Relaxed point defects in SbLiCu2O4 (C2/c)

Each is one defect in a periodic cell, named by the atoms that it adds and removes. Nearby atoms may have rearranged, and its site needn't be the most stable one. Unless it was free, the lattice is the bulk crystal's, which may come from another functional.

One Sb vacancy (Cu20Li10O40Sb9, charge -5), loosely relaxed in r2SCAN:
79
Lattice="-7.487 -3.0954 4.9595 3.0491 -3.0954 10.1519 -6.0077 9.2863 -0.0776" pbc="T T T"
Cu -3.45 2.522 1.214
Cu -3.377 5.266 1.207
Li -6.34 6.99 1.182
O -1.703 -0.898 1.825
O -1.938 2.708 2.004
O -5.837 0.92 3.038
O -5.862 3.727 3.106
O -5.817 7.024 3.232
Cu -4.017 3.739 3.55
Sb -1.07 -0.796 3.621
Cu -10.033 7.016 3.611
Sb -7.105 2.17 3.724
Li -7.09 5.598 3.703
Cu -4.194 0.731 3.842
O -8.4 0.847 4.19
O -8.312 7.096 4.23
O -8.383 3.736 4.281
O -2.407 0.657 4.386
O -2.432 4.039 4.444
O -6.337 -0.394 5.499
O -6.579 2.526 5.624
O -12.488 5.288 5.567
O -0.615 -0.676 5.745
O -6.564 5.361 5.724
Cu -10.77 5.339 6.067
Li -1.796 -2.358 6.224
Li -7.878 0.246 6.227
Sb -7.84 3.998 6.218
Cu 1.16 -0.808 6.262
Cu -4.809 -0.591 6.253
Sb -1.828 0.843 6.277
Cu -4.865 2.099 6.261
Cu -4.845 5.472 6.342
Li -1.923 3.79 6.372
O -9.064 5.398 6.713
O -3.119 2.168 6.832
O -9.14 2.543 6.807
O -3.063 -0.709 6.883
O -3.059 5.527 6.869
O -7.348 0.839 8.241
O -7.332 3.733 8.155
O -1.345 0.622 8.257
O -7.382 -2.385 8.367
O -1.305 -2.272 8.359
Li -8.562 -0.824 8.532
Cu -5.613 0.756 8.749
Sb -8.629 2.174 8.715
Cu -5.564 3.855 8.721
Cu -5.628 -2.34 8.793
Cu 0.466 -2.34 8.832
Sb -2.593 -0.917 8.804
Li -2.573 2.48 8.791
Cu -11.594 3.9 8.762
Li -8.582 5.485 8.754
Cu 0.399 0.769 8.882
Sb -2.6 5.397 8.968
O 2.216 -2.398 9.28
O -3.862 -2.279 9.285
O -9.823 3.765 9.302
O -3.845 3.914 9.269
O -3.875 0.608 9.385
O -8.044 2.467 10.639
O -2.149 -0.702 10.742
O -2.076 -3.964 10.818
O -8.105 -0.812 10.846
O -2.08 2.181 10.798
Cu -6.291 2.387 11.231
Li -3.334 -2.45 11.311
Sb -3.359 0.858 11.332
Sb -9.335 3.946 11.278
Cu -6.389 -0.763 11.398
Cu -0.369 -4.005 11.461
O -4.586 -3.935 11.744
O -4.626 -0.644 11.927
O -4.589 2.228 11.854
O -8.84 0.909 13.241
O -8.747 3.76 13.173
Cu -7.129 0.789 13.874
Li -4.119 -3.917 14.067

One Sb vacancy (Cu20Li10O40Sb9, charge -4, atomic moments summing to 0.9 μB), loosely relaxed in r2SCAN:
79
Lattice="-7.487 -3.0954 4.9595 3.0491 -3.0954 10.1519 -6.0077 9.2863 -0.0776" pbc="T T T"
Cu -3.416 2.475 1.227
Cu -3.387 5.374 1.233
Li -6.354 6.994 1.179
O -1.71 -0.894 1.826
O -1.862 2.576 1.947
O -5.855 0.889 3.109
O -5.857 3.725 3.108
O -5.82 7.017 3.231
Sb -1.073 -0.804 3.619
Cu -4.053 3.804 3.616
Cu -10.03 7 3.6
Sb -7.122 2.192 3.707
Li -7.094 5.602 3.706
Cu -4.18 0.749 3.822
O -8.408 0.862 4.194
O -8.319 7.094 4.234
O -8.381 3.739 4.281
O -2.414 0.656 4.383
O -2.407 4.006 4.372
O -6.405 -0.529 5.544
O -6.585 2.494 5.622
O -12.492 5.29 5.569
O -0.626 -0.676 5.749
O -6.556 5.342 5.719
Cu -10.777 5.314 6.073
Li -1.805 -2.366 6.224
Cu -4.842 -0.625 6.243
Li -7.876 0.35 6.224
Cu -4.847 2.206 6.235
Sb -7.838 3.996 6.218
Cu 1.153 -0.8 6.268
Sb -1.829 0.848 6.269
Cu -4.837 5.453 6.336
Li -1.904 3.794 6.362
O -9.069 5.383 6.716
O -3.119 2.179 6.817
O -9.126 2.515 6.806
O -3.095 -0.685 6.885
O -3.052 5.519 6.856
O -1.35 0.627 8.25
O -7.336 0.859 8.236
O -7.328 3.74 8.153
O -1.314 -2.266 8.35
O -7.373 -2.397 8.377
Li -8.502 -0.818 8.562
Sb -8.61 2.199 8.73
Cu -11.594 3.895 8.75
Cu -5.558 3.858 8.72
Cu -5.626 -2.356 8.819
Cu 0.457 -2.357 8.815
Sb -2.593 -0.908 8.805
Cu -5.616 0.781 8.794
Cu 0.401 0.783 8.846
Li -2.564 2.485 8.789
Li -8.59 5.495 8.759
Sb -2.601 5.388 8.968
O 2.202 -2.414 9.264
O -3.859 -2.267 9.296
O -9.824 3.762 9.304
O -3.843 3.904 9.27
O -3.868 0.614 9.393
O -8.047 2.464 10.647
O -2.082 -3.96 10.824
O -8.102 -0.812 10.826
O -2.122 -0.686 10.751
O -2.067 2.19 10.801
Cu -6.292 2.375 11.241
Li -3.33 -2.452 11.323
Sb -3.346 0.869 11.33
Sb -9.341 3.952 11.286
Cu -6.381 -0.762 11.376
Cu -0.375 -4.004 11.463
O -4.594 -3.932 11.763
O -4.612 -0.646 11.916
O -4.586 2.226 11.855
O -8.836 0.907 13.237
O -8.75 3.756 13.177
Cu -7.127 0.796 13.87
Li -4.179 -3.918 14.027

One interstitial O atom (Cu20Li10O41Sb10, charge -2), loosely relaxed in r2SCAN:
81
Lattice="-7.487 -3.0954 4.9595 3.0491 -3.0954 10.1519 -6.0077 9.2863 -0.0776" pbc="T T T"
Cu -3.313 2.423 1.186
Li -6.372 6.839 1.179
Cu -3.391 5.322 1.285
O -1.62 -0.647 1.844
O -1.599 2.248 1.786
O -5.751 3.693 3.075
O -5.83 0.81 3.191
O -5.85 7.026 3.203
Cu -3.977 3.871 3.583
Cu -10.097 6.984 3.589
Sb -7.061 2.212 3.704
Li -7.09 5.468 3.713
Sb -1.097 -0.892 3.782
Cu -4.111 0.738 3.769
Cu -4.125 6.945 3.783
O -8.227 3.768 4.001
O -8.359 0.848 4.163
O -8.38 7.047 4.199
O -2.318 3.931 4.337
O -2.349 0.646 4.354
O -10.193 3.969 5.443
O -6.681 2.451 5.638
O -12.595 5.583 5.58
O -6.583 -0.827 5.728
O -0.593 -0.653 5.725
O -6.728 5.259 5.708
Sb -8.258 4.04 6.104
Sb -7.83 -2.206 6.227
Li -7.828 0.722 6.228
Cu -4.917 2.358 6.232
Cu -4.856 -0.897 6.318
Sb -1.865 0.889 6.306
Li -1.902 3.767 6.286
Cu -5.001 5.335 6.334
Cu -10.807 5.633 6.318
Li -1.758 -2.422 6.353
O -3.169 2.229 6.774
O -3.087 -0.649 6.883
O -9.09 2.245 6.874
O -3.194 5.578 6.894
O -9.055 5.617 6.982
O -7.394 3.732 8.105
O -7.332 -2.457 8.179
O -1.33 0.673 8.236
O -7.284 0.789 8.311
O -1.245 -2.183 8.356
Cu -5.601 3.888 8.613
Cu -5.515 -2.372 8.669
Sb -2.566 -0.879 8.822
Li -8.564 -0.683 8.765
Sb -8.534 2.193 8.754
Li -2.609 2.421 8.813
Sb -2.578 5.3 8.82
Li -8.47 5.52 8.789
Cu 0.459 -2.237 8.917
Cu -5.573 0.73 8.85
O -9.855 3.711 9.33
O -3.893 3.971 9.306
O -3.823 -2.221 9.365
O -3.81 0.655 9.377
O 2.201 -2.42 9.473
O -2.031 -0.648 10.744
O -8.084 2.443 10.717
O -8.07 -0.864 10.784
O -2.081 2.226 10.817
O -2.066 -3.967 10.857
Cu -6.311 -3.852 11.255
Li -3.316 -2.414 11.339
Sb -3.31 0.861 11.335
Sb -9.366 3.961 11.251
Cu -6.348 -0.728 11.419
Cu -6.345 2.226 11.377
Cu -0.352 -3.886 11.465
O -4.589 -3.934 11.833
O -4.572 2.239 11.818
O -4.515 -0.699 11.864
O -8.864 0.846 13.169
O -8.825 3.739 13.186
Cu -7.032 0.758 13.614
Cu -7.032 -2.298 13.735
Li -4.067 -3.77 13.856

One interstitial O atom (Cu20Li10O41Sb10, charge -1, atomic moments summing to 1 μB), loosely relaxed in r2SCAN:
81
Lattice="-7.487 -3.0954 4.9595 3.0491 -3.0954 10.1519 -6.0077 9.2863 -0.0776" pbc="T T T"
Cu -3.316 2.402 1.182
Li -6.384 6.839 1.18
Cu -3.398 5.357 1.267
O -1.619 -0.643 1.85
O -1.601 2.25 1.783
O -5.768 3.695 3.079
O -5.823 0.807 3.193
O -5.85 7.025 3.207
Cu -3.995 3.867 3.594
Cu -10.094 7.007 3.573
Sb -7.055 2.201 3.704
Li -7.096 5.473 3.712
Sb -1.097 -0.892 3.785
Cu -4.105 0.747 3.773
Cu -4.135 6.934 3.807
O -8.241 3.757 4.03
O -8.357 0.845 4.168
O -8.386 7.046 4.197
O -2.325 3.938 4.316
O -2.341 0.649 4.355
O -10.207 4.059 5.407
O -6.674 2.457 5.637
O -12.596 5.573 5.586
O -6.572 -0.844 5.733
O -0.592 -0.652 5.727
O -6.723 5.272 5.712
Sb -8.203 4.03 6.117
Sb -7.84 -2.209 6.227
Li -7.826 0.721 6.226
Cu -4.907 2.362 6.229
Cu -4.852 -0.839 6.317
Sb -1.857 0.889 6.302
Li -1.9 3.768 6.28
Cu -4.992 5.34 6.333
Li -1.762 -2.417 6.356
Cu -10.813 5.61 6.353
O -3.159 2.229 6.769
O -9.097 2.287 6.846
O -3.085 -0.651 6.884
O -3.184 5.564 6.893
O -9.069 5.586 6.981
O -7.391 3.736 8.105
O -7.316 -2.464 8.172
O -1.325 0.667 8.231
O -7.289 0.804 8.297
O -1.256 -2.196 8.353
Cu -5.594 3.887 8.61
Cu -5.524 -2.354 8.698
Sb -8.543 2.2 8.742
Sb -2.563 -0.878 8.826
Li -8.563 -0.674 8.76
Cu -5.574 0.75 8.834
Li -2.611 2.415 8.812
Sb -2.58 5.299 8.821
Li -8.461 5.513 8.801
Cu 0.451 -2.256 8.92
O -9.856 3.71 9.33
O -3.889 3.968 9.304
O -3.828 -2.223 9.359
O -3.814 0.65 9.375
O 2.2 -2.428 9.478
O -2.036 -0.648 10.746
O -8.088 2.437 10.709
O -8.063 -0.857 10.782
O -2.087 2.232 10.819
O -2.064 -3.976 10.862
Cu -6.314 -3.871 11.265
Li -3.32 -2.425 11.339
Sb -3.313 0.86 11.331
Cu -6.34 2.256 11.331
Sb -9.365 3.955 11.255
Cu -6.341 -0.758 11.394
Cu -0.352 -3.877 11.47
O -4.591 -3.942 11.834
O -4.588 2.229 11.816
O -4.528 -0.696 11.874
O -8.846 0.839 13.193
O -8.822 3.729 13.191
Cu -7.027 0.716 13.64
Cu -7.026 -2.321 13.736
Li -4.065 -3.776 13.855

One interstitial Sb atom (Cu20Li10O40Sb11, charge +3), loosely relaxed in r2SCAN:
81
Lattice="-7.487 -3.0954 4.9595 3.0491 -3.0954 10.1519 -6.0077 9.2863 -0.0776" pbc="T T T"
Cu -3.363 2.261 1.236
Cu -4.624 6.815 1.614
O -1.629 -0.647 1.823
O -1.617 2.249 1.76
O -5.86 3.705 3.086
O -5.845 0.809 3.199
O -5.811 7.008 3.235
Cu -10.065 6.948 3.606
Sb -7.085 2.178 3.716
Cu -4.096 3.83 3.672
Li -7.088 5.477 3.693
Sb -1.095 -0.889 3.771
Cu -4.12 0.74 3.757
Cu -4.144 6.928 4.006
O -8.337 6.998 4.145
O -8.4 0.848 4.231
O -2.384 3.937 4.239
O -2.356 0.619 4.333
O -8.359 3.706 4.289
Sb -10.559 1.766 5.464
O -6.582 2.424 5.647
O -12.539 5.562 5.554
O -6.561 -0.866 5.714
O -0.573 -0.677 5.697
O -6.534 5.325 5.674
Cu -10.723 5.63 6.056
Sb -7.841 -2.209 6.213
Cu -4.816 2.3 6.197
Sb -7.8 3.993 6.226
Li -1.758 -2.422 6.282
Cu -4.838 -0.832 6.279
Li -7.617 0.657 6.322
Sb -1.851 0.847 6.275
Li -1.865 3.739 6.279
Cu -4.829 5.395 6.289
O -9.058 5.367 6.698
O -3.079 -0.7 6.843
O -3.108 2.21 6.784
O -9.063 2.454 6.794
O -3.074 5.519 6.883
O -7.32 -2.487 8.139
O -1.294 0.566 8.198
O -7.347 3.747 8.168
O -1.285 -2.293 8.317
O -7.32 0.836 8.268
Cu -5.567 3.882 8.632
Cu -5.556 -2.333 8.716
Li -2.777 2.394 8.715
Sb -2.572 -0.947 8.78
Li -8.591 -0.682 8.755
Cu -5.6 0.733 8.821
Sb -8.584 2.201 8.759
Sb -2.569 5.298 8.808
Li -8.578 5.475 8.751
Cu 0.43 -2.35 8.888
O -3.843 -2.283 9.311
O -9.825 3.731 9.341
O -3.865 3.942 9.265
O -3.826 0.608 9.364
O 2.189 -2.472 9.479
O -8.076 -0.88 10.748
O -2.066 -0.678 10.745
O -8.093 2.402 10.701
O -2.087 2.132 10.796
O -2.061 -3.946 10.852
Li -4.193 3.792 11.103
Cu -6.293 -3.922 11.23
Li -3.366 -2.467 11.319
Cu -6.359 -0.855 11.314
Sb -3.403 0.767 11.317
Cu -6.383 2.131 11.324
Sb -9.309 3.959 11.275
Cu -0.382 -3.767 11.485
O -4.593 -3.984 11.856
O -4.603 -0.742 11.924
O -4.645 2.132 11.851
O -8.786 3.714 13.211
O -8.808 0.798 13.322
Cu -6.898 -2.61 13.399
Li -3.992 -3.822 13.871
Cu -7.083 0.756 13.886

One interstitial Sb atom (Cu20Li10O40Sb11, charge +2, atomic moments summing to 0.8 μB), loosely relaxed in r2SCAN:
81
Lattice="-7.487 -3.0954 4.9595 3.0491 -3.0954 10.1519 -6.0077 9.2863 -0.0776" pbc="T T T"
Sb -3.14 4.916 0.6
Cu -3.381 2.273 1.24
Cu -4.621 6.815 1.621
O -1.611 -0.685 1.821
O -1.617 2.201 1.77
O -5.858 3.706 3.071
O -5.84 0.818 3.199
O -5.815 6.99 3.251
Cu -4.083 3.839 3.617
Cu -10.065 6.943 3.619
Cu -4.112 0.741 3.749
Sb -7.085 2.185 3.717
Li -7.102 5.456 3.695
Sb -1.094 -0.902 3.776
Cu -4.137 6.934 4.003
O -8.373 0.836 4.234
O -2.385 3.951 4.238
O -8.336 6.994 4.167
O -2.35 0.612 4.334
O -8.32 3.727 4.282
O -12.532 5.562 5.542
O -6.567 2.42 5.649
O -6.562 -0.869 5.715
O -0.57 -0.682 5.707
O -6.525 5.328 5.68
Cu -10.709 5.612 6.047
Sb -7.835 -2.221 6.216
Cu -4.807 2.286 6.2
Sb -7.792 3.99 6.222
Li -1.758 -2.426 6.29
Cu -4.834 -0.834 6.267
Li -7.645 0.651 6.307
Sb -1.845 0.843 6.277
Li -1.863 3.747 6.273
Cu -4.824 5.419 6.283
O -9.039 5.374 6.702
O -3.077 -0.702 6.844
O -3.099 2.209 6.785
O -9.018 2.461 6.805
O -3.075 5.544 6.87
O -7.313 -2.511 8.145
O -1.302 0.565 8.204
O -7.332 3.753 8.174
O -1.285 -2.29 8.313
O -7.333 0.82 8.26
Cu -5.562 3.901 8.64
Cu -5.552 -2.373 8.713
Li -8.61 -0.692 8.741
Li -2.748 2.402 8.717
Li -8.564 5.475 8.741
Sb -2.578 -0.952 8.789
Cu -5.612 0.708 8.796
Sb -8.577 2.204 8.753
Sb -2.558 5.304 8.793
Cu 0.431 -2.337 8.89
O -3.84 -2.306 9.296
O -9.815 3.744 9.334
O -3.859 3.951 9.25
O -3.851 0.588 9.35
O 2.193 -2.476 9.475
O -8.081 -0.881 10.738
O -2.113 -0.711 10.746
O -8.1 2.404 10.698
O -2.05 -3.941 10.841
O -2.188 2.161 10.755
Li -4.178 3.766 11.085
Cu -6.29 -3.899 11.252
Li -3.344 -2.447 11.318
Cu -6.377 -0.851 11.339
Sb -3.422 0.758 11.309
Cu -6.403 2.135 11.347
Sb -9.304 3.975 11.269
Cu -0.364 -3.766 11.472
O -4.58 -3.963 11.854
O -4.619 -0.747 11.928
O -4.665 2.125 11.859
O -8.784 3.737 13.205
O -8.809 0.826 13.279
Cu -6.925 -2.578 13.501
Li -3.995 -3.814 13.869
Cu -7.08 0.741 13.897

O in place of one Li atom (Cu20Li9O41Sb10, charge -1), loosely relaxed in r2SCAN:
80
Lattice="-7.487 -3.0954 4.9595 3.0491 -3.0954 10.1519 -6.0077 9.2863 -0.0776" pbc="T T T"
Cu -3.415 2.195 1.23
Li -6.357 6.87 1.203
O -1.607 -0.698 1.831
O -1.718 2.126 1.823
O -5.82 3.787 3.17
O -5.84 7.05 3.227
O -5.888 0.906 3.287
Cu -10.093 6.933 3.619
Cu -4.043 3.888 3.696
Sb -1.112 -0.873 3.765
Cu -4.142 0.835 3.806
Sb -7.078 2.317 3.846
Li -7.103 5.555 3.755
Cu -4.107 6.961 3.786
O -8.382 7.056 4.209
O -8.309 3.916 4.339
O -2.328 3.933 4.266
O -2.381 0.65 4.368
O -8.452 1.232 4.668
O -6.537 -0.962 5.633
O -12.61 5.504 5.588
O -0.622 -0.658 5.719
O -6.486 2.704 5.704
O -6.59 5.5 5.818
Sb -7.873 -2.191 6.195
Cu 1.167 -0.864 6.237
Cu -10.845 5.436 6.182
Li -1.872 -2.334 6.323
Cu -4.87 -0.867 6.294
Sb -1.869 0.875 6.299
Cu -10.889 2.438 6.328
Cu -4.765 2.494 6.282
Sb -7.832 4.102 6.296
Cu -4.859 5.475 6.373
O -3.063 2.277 6.834
O -9.118 2.616 6.835
O -9.124 5.446 6.787
O -3.135 -0.655 6.896
O -3.067 5.474 6.888
O -7.355 -2.445 8.154
O -7.305 3.782 8.22
O -1.428 0.645 8.263
O -7.287 0.822 8.32
O -1.375 -2.241 8.369
Cu 0.342 0.265 8.469
Cu -5.601 -2.35 8.747
Li -8.559 -0.671 8.696
Sb -8.55 2.193 8.692
Cu -5.528 3.856 8.761
Sb -2.57 5.266 8.842
Li -8.627 5.527 8.808
Cu 0.366 -2.386 8.909
Sb -2.647 -0.89 8.855
Cu -5.605 0.803 8.923
Li -2.501 2.393 8.86
O -9.82 3.704 9.311
O -3.798 3.862 9.322
O -3.903 -2.244 9.384
O 2.131 -2.575 9.478
O -3.851 0.652 9.461
O -8.053 2.414 10.675
O -8.049 -0.891 10.779
O -2.118 -0.675 10.802
O -2.06 -3.961 10.88
O -2.039 2.224 10.872
Sb -9.309 3.911 11.241
Li -9.267 0.67 11.255
Cu -6.293 2.295 11.277
Cu -0.33 -3.886 11.425
Li -3.406 -2.443 11.413
Cu -6.351 -0.778 11.43
Sb -3.315 0.883 11.395
O -4.582 -4.033 11.727
O -4.574 2.256 11.877
O -4.598 -0.613 12.05
O -8.812 3.715 13.198
O -8.743 0.849 13.311
O -5.415 -2.941 13.784
Li -3.79 -3.85 13.884
Cu -7.022 0.927 13.897

O in place of one Li atom (Cu20Li9O41Sb10, charge -3), loosely relaxed in r2SCAN:
80
Lattice="-7.487 -3.0954 4.9595 3.0491 -3.0954 10.1519 -6.0077 9.2863 -0.0776" pbc="T T T"
Cu -3.347 2.247 1.185
Li -6.39 6.842 1.174
O -1.675 2.093 1.846
O -1.633 -0.698 1.856
O -5.802 0.856 3.132
O -5.824 3.818 3.142
O -5.869 7.031 3.234
Cu -10.124 6.952 3.577
Cu -4.076 3.901 3.654
Li -7.064 5.486 3.744
Sb -1.127 -0.895 3.793
Cu -4.118 0.767 3.759
Cu -4.134 6.929 3.783
Sb -7.16 1.997 3.989
O -2.36 3.916 4.237
O -8.43 7.069 4.214
O -8.385 3.742 4.336
O -2.367 0.646 4.39
O -6.352 -1.333 5.518
O -6.207 3.22 5.533
O -7.373 1.035 5.567
O -12.691 5.352 5.58
O -0.621 -0.659 5.748
O -6.707 5.681 5.853
Sb -7.852 -2.241 6.216
Cu -10.92 2.427 6.244
Sb -7.816 4.111 6.228
Cu -10.904 5.321 6.159
Cu 1.152 -0.864 6.309
Cu -4.848 -0.839 6.334
Sb -1.846 0.876 6.329
Cu -4.744 2.535 6.3
Li -1.786 3.754 6.275
Li -2.001 -2.316 6.351
Cu -4.948 5.575 6.361
O -9.174 5.414 6.746
O -9.182 2.645 6.826
O -3.117 -0.63 6.933
O -3.054 2.258 6.852
O -3.129 5.468 6.863
O -7.343 -2.484 8.176
O -7.346 3.755 8.182
O -1.444 0.672 8.304
O -1.372 -2.218 8.371
O -7.308 0.765 8.431
Sb -8.575 2.163 8.636
Li -8.575 -0.698 8.725
Cu 0.335 0.707 8.664
Cu -5.578 3.83 8.715
Cu -5.593 -2.343 8.772
Sb -2.599 5.255 8.81
Li -8.625 5.518 8.772
Cu 0.372 -2.326 8.894
Sb -2.633 -0.871 8.9
Cu -5.602 0.774 8.946
Li -2.582 2.37 8.868
O -9.847 3.682 9.293
O -3.864 3.887 9.286
O -3.884 -2.252 9.375
O 2.139 -2.516 9.467
O -3.839 0.663 9.453
O -8.086 2.386 10.642
O -2.063 -4.005 10.825
O -8.032 -0.897 10.796
O -2.054 -0.638 10.783
O -2.092 2.241 10.831
Cu -6.315 2.292 11.242
Sb -9.32 3.885 11.211
Cu -0.359 -3.903 11.449
Li -3.471 -2.408 11.448
Cu -6.306 -0.8 11.436
Sb -3.337 0.879 11.445
O -4.585 -4.077 11.749
O -4.535 -0.576 11.947
O -4.602 2.297 11.855
O -8.825 3.66 13.151
O -8.797 0.817 13.274
O -5.429 -2.364 13.398
Li -4.085 -3.781 13.864
Cu -7.088 0.754 13.907

O in place of one Cu atom (Cu19Li10O41Sb10, charge -1), loosely relaxed in r2SCAN:
80
Lattice="-7.487 -3.0954 4.9595 3.0491 -3.0954 10.1519 -6.0077 9.2863 -0.0776" pbc="T T T"
Cu -3.337 2.393 1.161
Li -6.371 6.862 1.203
Cu -3.411 5.419 1.278
O -1.629 2.278 1.731
O -1.65 -0.688 1.807
O -5.874 0.856 3.231
O -5.865 3.785 3.166
O -5.866 7.038 3.209
Cu -10.1 6.943 3.613
Sb -7.143 2.241 3.685
Li -1.185 2.411 3.728
Cu -4.1 3.913 3.741
Li -7.109 5.532 3.717
Sb -1.125 -0.875 3.766
Cu -4.157 6.912 3.81
Cu -4.182 0.761 3.868
O -8.373 0.868 4.244
O -8.387 7.039 4.209
O -8.386 3.771 4.309
O -2.365 3.939 4.301
O -2.414 0.631 4.392
O -6.598 2.47 5.646
O -12.603 5.534 5.581
O -6.583 -0.864 5.746
O -0.632 -0.688 5.737
O -6.599 5.36 5.746
Cu -10.826 5.396 6.124
Li -7.822 0.679 6.219
Cu -4.819 2.323 6.225
Sb -7.854 3.986 6.236
Li -1.867 -2.4 6.301
Sb -7.853 -2.219 6.266
Cu 1.139 -0.822 6.333
Sb -1.828 0.891 6.3
Cu -4.876 5.438 6.318
Cu -4.875 -0.751 6.372
O -3.082 2.261 6.808
O -9.123 2.467 6.813
O -9.115 5.35 6.75
O -3.096 -0.629 6.924
O -3.109 5.544 6.896
O -7.475 -2.43 8.185
O -7.337 0.87 8.235
O -7.347 3.757 8.184
O -1.312 -2.231 8.346
O -1.307 0.676 8.262
Sb -8.602 2.217 8.75
Li -8.556 5.497 8.737
Sb -2.534 -0.825 8.841
Cu -5.595 0.788 8.781
Li -2.583 2.428 8.843
Cu -5.576 3.859 8.762
Sb -2.591 5.318 8.839
Cu 0.418 -2.298 8.905
O -5.116 -2.099 8.884
O -9.868 3.734 9.329
O -3.848 3.945 9.323
O -3.738 -2.271 9.416
O -3.833 0.649 9.406
O 2.177 -2.44 9.497
Cu -6.359 -1.474 10.086
O -8.086 2.462 10.693
O -2.088 -3.943 10.845
O -7.991 -0.896 10.807
O -2.058 -0.628 10.784
O -2.089 2.227 10.854
Cu -6.305 2.439 11.24
Li -9.217 0.659 11.296
Sb -9.36 3.981 11.271
Cu -0.351 -3.946 11.384
Li -3.322 -2.406 11.422
Sb -3.375 0.877 11.37
O -4.601 2.284 11.849
O -4.612 -3.951 11.86
O -4.582 -0.617 11.932
O -8.825 3.747 13.208
O -8.809 0.865 13.3
Li -4.063 -3.761 13.903
Cu -7.049 -2.335 13.855
Cu -7.118 0.838 13.966

O in place of one Sb atom (Cu20Li10O41Sb9, charge -3), loosely relaxed in r2SCAN:
80
Lattice="-7.487 -3.0954 4.9595 3.0491 -3.0954 10.1519 -6.0077 9.2863 -0.0776" pbc="T T T"
Cu -3.157 2.33 0.966
Li -6.367 7.025 1.188
O -1.479 2.418 1.755
O -1.715 -0.851 1.868
O -5.828 3.7 3.13
O -5.907 0.812 3.211
O -5.836 6.997 3.241
Cu -10.048 6.957 3.587
Sb -1.087 -0.836 3.672
Sb -7.136 2.205 3.685
Cu -4.065 3.86 3.712
Li -7.123 5.583 3.694
Cu -4.202 0.72 3.828
Cu -4.123 6.938 3.804
O -8.449 0.904 4.184
O -2.332 3.921 4.246
O -8.349 7.058 4.241
O -8.372 3.754 4.269
O -2.443 0.646 4.371
O -12.528 5.356 5.542
O -6.617 2.45 5.629
O -6.767 -0.632 5.713
O -6.554 5.325 5.716
O -0.713 -0.723 5.807
Cu -10.81 5.322 6.047
Li -1.853 -2.383 6.236
O -7.862 -1.513 6.213
Li -7.877 0.851 6.242
Cu -10.853 2.345 6.218
Cu -4.853 2.287 6.212
Sb -7.847 4.001 6.215
Cu 1.093 -0.809 6.295
Sb -1.887 0.844 6.266
Cu -4.81 5.393 6.274
Li -1.858 3.773 6.366
Cu -5.092 -0.726 6.484
O -9.11 5.35 6.712
O -3.137 2.217 6.795
O -9.088 2.463 6.8
O -3.021 5.462 6.791
O -3.241 -0.64 6.919
O -1.384 0.63 8.229
O -7.289 0.905 8.24
O -7.332 3.765 8.153
O -1.37 -2.278 8.305
O -7.365 -2.44 8.576
Li -8.384 -0.782 8.665
Cu -5.559 3.854 8.716
Cu 0.395 -2.377 8.751
Sb -2.606 -0.901 8.809
Cu -5.583 0.805 8.838
Cu 0.377 0.791 8.79
Sb -8.581 2.225 8.758
Li -2.56 2.471 8.788
Li -8.605 5.503 8.771
Cu -5.609 -2.367 8.913
Sb -2.619 5.357 8.928
O 2.155 -2.456 9.056
O -9.83 3.738 9.307
O -3.849 3.882 9.281
O -3.843 -2.26 9.356
O -3.833 0.626 9.427
O -1.987 -0.651 10.737
O -8.031 2.464 10.663
O -2.088 -3.97 10.844
O -2.028 2.229 10.821
O -8.104 -0.842 10.854
Li -3.331 -2.471 11.339
Sb -3.272 0.874 11.338
Cu -6.269 2.338 11.256
Sb -9.359 3.952 11.298
Cu -6.354 -0.796 11.358
Cu -0.382 -3.983 11.498
O -4.627 -3.933 11.732
O -4.557 -0.662 11.892
O -4.555 2.197 11.859
O -8.832 0.889 13.239
O -8.778 3.755 13.191
Cu -7.118 0.812 13.854
Li -4.316 -3.895 13.963

O in place of one Sb atom (Cu20Li10O41Sb9, charge -2, atomic moments summing to 1 μB), loosely relaxed in r2SCAN:
80
Lattice="-7.487 -3.0954 4.9595 3.0491 -3.0954 10.1519 -6.0077 9.2863 -0.0776" pbc="T T T"
Cu -3.155 2.29 0.944
Li -6.372 7.023 1.185
O -1.47 2.389 1.711
O -1.722 -0.82 1.869
O -5.824 3.698 3.126
O -5.91 0.801 3.233
O -5.837 7.007 3.239
Cu -10.051 6.971 3.583
Sb -1.083 -0.827 3.67
Sb -7.133 2.212 3.687
Cu -4.063 3.856 3.706
Li -7.124 5.583 3.691
Cu -4.194 0.725 3.825
Cu -4.125 6.934 3.8
O -8.442 0.9 4.192
O -2.329 3.914 4.237
O -8.354 7.07 4.232
O -8.373 3.754 4.27
O -2.433 0.659 4.366
O -12.527 5.378 5.546
O -6.615 2.446 5.632
O -6.781 -0.693 5.75
O -6.557 5.327 5.717
O -0.7 -0.709 5.787
Cu -10.808 5.329 6.042
Li -1.855 -2.386 6.231
O -7.862 -1.551 6.227
Li -7.869 0.859 6.226
Cu -4.85 2.296 6.212
Cu -10.857 2.351 6.217
Sb -7.847 3.997 6.215
Cu 1.101 -0.797 6.28
Sb -1.889 0.849 6.27
Cu -4.823 5.401 6.292
Li -1.86 3.779 6.37
Cu -5.09 -0.787 6.499
O -9.11 5.35 6.711
O -3.139 2.218 6.799
O -9.092 2.461 6.8
O -3.038 5.48 6.815
O -3.236 -0.648 6.915
O -1.376 0.621 8.227
O -7.291 0.895 8.234
O -7.332 3.761 8.155
O -1.361 -2.277 8.302
O -7.351 -2.426 8.528
Cu 0.407 -2.371 8.72
Li -8.395 -0.769 8.701
Cu -5.56 3.858 8.717
Sb -2.604 -0.902 8.81
Cu -5.585 0.803 8.839
Cu 0.381 0.804 8.799
Sb -8.58 2.223 8.755
Li -2.566 2.48 8.793
Li -8.606 5.498 8.763
Cu -5.617 -2.364 8.947
Sb -2.622 5.371 8.933
O 2.147 -2.433 9.111
O -3.844 -2.265 9.35
O -9.835 3.733 9.31
O -3.854 3.901 9.29
O -3.834 0.62 9.426
O -1.983 -0.659 10.735
O -8.038 2.456 10.666
O -2.088 -3.971 10.848
O -2.028 2.225 10.816
O -8.098 -0.847 10.853
Li -3.326 -2.465 11.344
Sb -3.274 0.873 11.337
Cu -6.276 2.318 11.26
Sb -9.36 3.947 11.292
Cu -6.351 -0.795 11.359
Cu -0.39 -3.978 11.516
O -4.63 -3.936 11.739
O -4.554 -0.668 11.893
O -4.558 2.198 11.854
O -8.834 0.902 13.245
O -8.783 3.773 13.193
Li -4.304 -3.874 13.91
Cu -7.119 0.811 13.854
